Relaxed point defects in CaCd2Sb2 (P-3m1)

Each is one defect in a periodic cell, named by the atoms that it adds and removes. Nearby atoms may have rearranged, and its site needn't be the most stable one. Unless it was free, the lattice is the bulk crystal's, which may come from another functional.

One interstitial Zn atom (Ca19Cd38Sb38Zn, charge +2), relaxed in r2SCAN+rVV10:
96
Lattice="11.6392 -4.0319 -7.5681 -2.3278 12.0958 -7.5681 2.3278 4.0319 15.1362" pbc="T T T"
Cd 9.317 5.354 -10.38
Cd 7.017 9.345 -10.399
Sb 9.344 2.673 -9.35
Sb 6.997 6.684 -9.356
Ca 9.297 -0.028 -7.578
Ca 7.009 4.011 -7.575
Ca 4.678 8.044 -7.578
Ca 9.308 8.071 -7.579
Sb 9.347 -2.725 -5.794
Sb 4.676 5.38 -5.766
Sb 9.314 5.399 -5.795
Sb 2.335 9.328 -5.771
Sb 6.969 9.44 -5.792
Sb 7.019 1.328 -5.726
Cd 4.644 2.673 -5.014
Cd 7.013 -1.391 -4.782
Cd 11.65 -1.324 -4.794
Cd 9.304 2.746 -4.753
Cd 2.32 6.656 -4.771
Cd 7.001 6.754 -4.79
Cd 0.047 10.732 -4.778
Cd 4.614 10.734 -4.78
Cd 9.319 10.736 -4.754
Cd 2.312 1.312 -2.81
Cd 7.024 1.312 -2.768
Cd 11.662 1.33 -2.803
Cd 0.01 5.359 -2.83
Cd 4.681 5.401 -2.798
Cd 9.328 5.379 -2.827
Cd 2.337 9.41 -2.806
Cd 7.012 9.445 -2.829
Sb 4.671 2.682 -1.862
Sb 7.032 -1.39 -1.819
Sb 11.643 -1.354 -1.826
Sb -0.026 2.666 -1.818
Sb 9.357 2.678 -1.799
Sb 2.337 6.737 -1.813
Sb 11.652 6.687 -1.787
Sb 7.01 6.766 -1.822
Sb 0.008 10.739 -1.813
Sb 4.665 10.741 -1.814
Sb 9.335 10.745 -1.779
Ca 4.662 -0.264 -0.102
Ca 2.129 4.139 -0.088
Ca 7.195 4.164 -0.086
Ca 0.04 -0.003 -0.025
Ca 9.301 -0.005 -0.02
Ca 11.66 4.005 -0.003
Ca 4.66 8.037 -0.013
Ca 0.01 8.069 -0.004
Ca 9.339 8.075 -0.003
Ca 6.999 12.07 -0.002
Ca 2.334 11.971 0.062
Zn 4.664 2.668 0.766
Sb 11.565 1.339 1.816
Sb 2.434 1.392 1.811
Sb 6.879 1.392 1.811
Sb 4.659 5.235 1.815
Sb -0.058 5.391 1.792
Sb 9.374 5.417 1.803
Sb 2.347 9.33 1.822
Sb 6.971 9.365 1.786
Sb 11.661 9.436 1.784
Sb -0.004 13.412 1.785
Sb 4.671 13.41 1.779
Cd 9.267 2.75 2.797
Cd 2.306 6.642 2.802
Cd 7.01 6.681 2.797
Cd 11.692 6.765 2.819
Cd 0.024 10.723 2.811
Cd 4.666 10.726 2.816
Cd 9.303 10.712 2.8
Cd 4.656 2.674 3.372
Cd -0.02 13.392 4.742
Cd 4.67 13.412 4.736
Cd 11.616 1.312 4.768
Cd 9.344 5.38 4.784
Cd 2.351 9.396 4.785
Cd 6.984 9.396 4.762
Cd 2.356 1.338 4.872
Cd 6.959 1.345 4.867
Cd 4.68 5.332 4.869
Sb 2.312 14.74 5.732
Sb 9.303 2.681 5.758
Sb 2.354 6.694 5.763
Sb 7 6.704 5.764
Sb 4.674 10.744 5.789
Sb 4.657 2.674 6.122
Ca 2.227 4.063 7.629
Ca 7.067 4.054 7.622
Ca 4.666 8.059 7.56
Ca 2.325 12.082 7.555
Sb 2.324 9.39 9.339
Sb 4.613 5.353 9.376
Cd 4.664 2.651 10.333
Cd 2.279 6.722 10.353

One interstitial Zn atom (Ca19Cd38Sb38Zn), relaxed in r2SCAN+rVV10:
96
Lattice="11.6392 -4.0319 -7.5681 -2.3278 12.0958 -7.5681 2.3278 4.0319 15.1362" pbc="T T T"
Ca 9.309 8.051 -15.039
Zn 9.305 8.05 -11.367
Cd 9.317 5.3 -10.311
Cd 6.925 9.449 -10.307
Sb 6.941 6.687 -9.405
Sb 9.314 2.628 -9.349
Ca 9.313 8.073 -7.662
Ca 6.974 4.037 -7.578
Ca 4.673 8.061 -7.589
Ca 9.306 -0.016 -7.546
Sb 6.972 1.371 -5.772
Sb 4.655 5.377 -5.791
Sb 9.298 5.4 -5.811
Sb 2.363 9.368 -5.797
Sb 7 9.407 -5.8
Sb 9.245 -2.666 -5.731
Cd 11.632 -1.281 -4.82
Cd 4.645 2.703 -4.757
Cd 9.301 2.727 -4.773
Cd 2.326 6.692 -4.77
Cd 6.978 6.727 -4.776
Cd 0.059 10.711 -4.835
Cd 4.682 10.742 -4.781
Cd 9.313 10.75 -4.756
Cd 6.915 -1.303 -4.748
Cd 2.328 1.336 -2.794
Cd 6.98 1.372 -2.799
Cd 11.643 1.415 -2.815
Cd 0.007 5.332 -2.797
Cd 4.661 5.361 -2.813
Cd 9.302 5.391 -2.825
Cd 2.389 9.366 -2.824
Cd 7.014 9.412 -2.811
Sb 6.946 -1.307 -1.774
Sb 11.649 -1.277 -1.819
Sb 0.008 2.66 -1.755
Sb 4.65 2.686 -1.779
Sb 9.309 2.717 -1.794
Sb 2.332 6.692 -1.797
Sb 6.981 6.724 -1.801
Sb 11.632 6.721 -1.799
Sb 0.059 10.727 -1.843
Sb 4.684 10.749 -1.801
Sb 9.329 10.756 -1.768
Ca 4.638 0.001 0.018
Ca 9.325 0.018 -0.002
Ca 2.333 4.027 0.009
Ca 6.975 4.029 -0.007
Ca 11.639 4.03 0
Ca 9.302 8.048 -0.002
Ca -0.001 8.075 -0.021
Ca 4.631 8.056 -0.025
Ca 2.334 12.086 -0.004
Ca 6.969 12.102 0.003
Sb 6.99 1.33 1.779
Sb 11.646 1.34 1.801
Sb 2.372 1.376 1.831
Sb -0.008 5.426 1.783
Sb 4.656 5.388 1.781
Sb 9.288 5.352 1.781
Sb 11.626 9.334 1.824
Sb 2.311 9.409 1.787
Sb 6.921 9.378 1.774
Sb -0.022 13.434 1.772
Sb 4.621 13.439 1.798
Cd 9.232 10.709 2.731
Cd 4.717 2.721 2.814
Cd 9.311 2.673 2.803
Cd 11.631 6.641 2.816
Cd 2.342 6.732 2.809
Cd 6.979 6.706 2.809
Cd -0.014 10.754 2.792
Cd 4.628 10.763 2.814
Cd 7.004 1.331 4.753
Cd 11.651 1.339 4.776
Cd 2.395 1.383 4.828
Cd 4.658 5.387 4.759
Cd 9.293 5.357 4.757
Cd 2.325 9.42 4.762
Cd 6.921 9.375 4.754
Cd -0.006 13.439 4.759
Cd 4.625 13.447 4.779
Sb 4.709 2.712 5.792
Sb 9.324 2.679 5.777
Sb 2.347 6.74 5.784
Sb 6.983 6.706 5.785
Sb 4.646 10.765 5.788
Sb 2.309 14.784 5.797
Ca 2.334 4.045 7.57
Ca 7.003 4.037 7.59
Ca 4.66 8.064 7.572
Ca 2.311 12.079 7.57
Sb 4.654 5.371 9.365
Sb 2.328 9.378 9.361
Cd 4.621 2.684 10.378
Cd 2.336 6.704 10.393
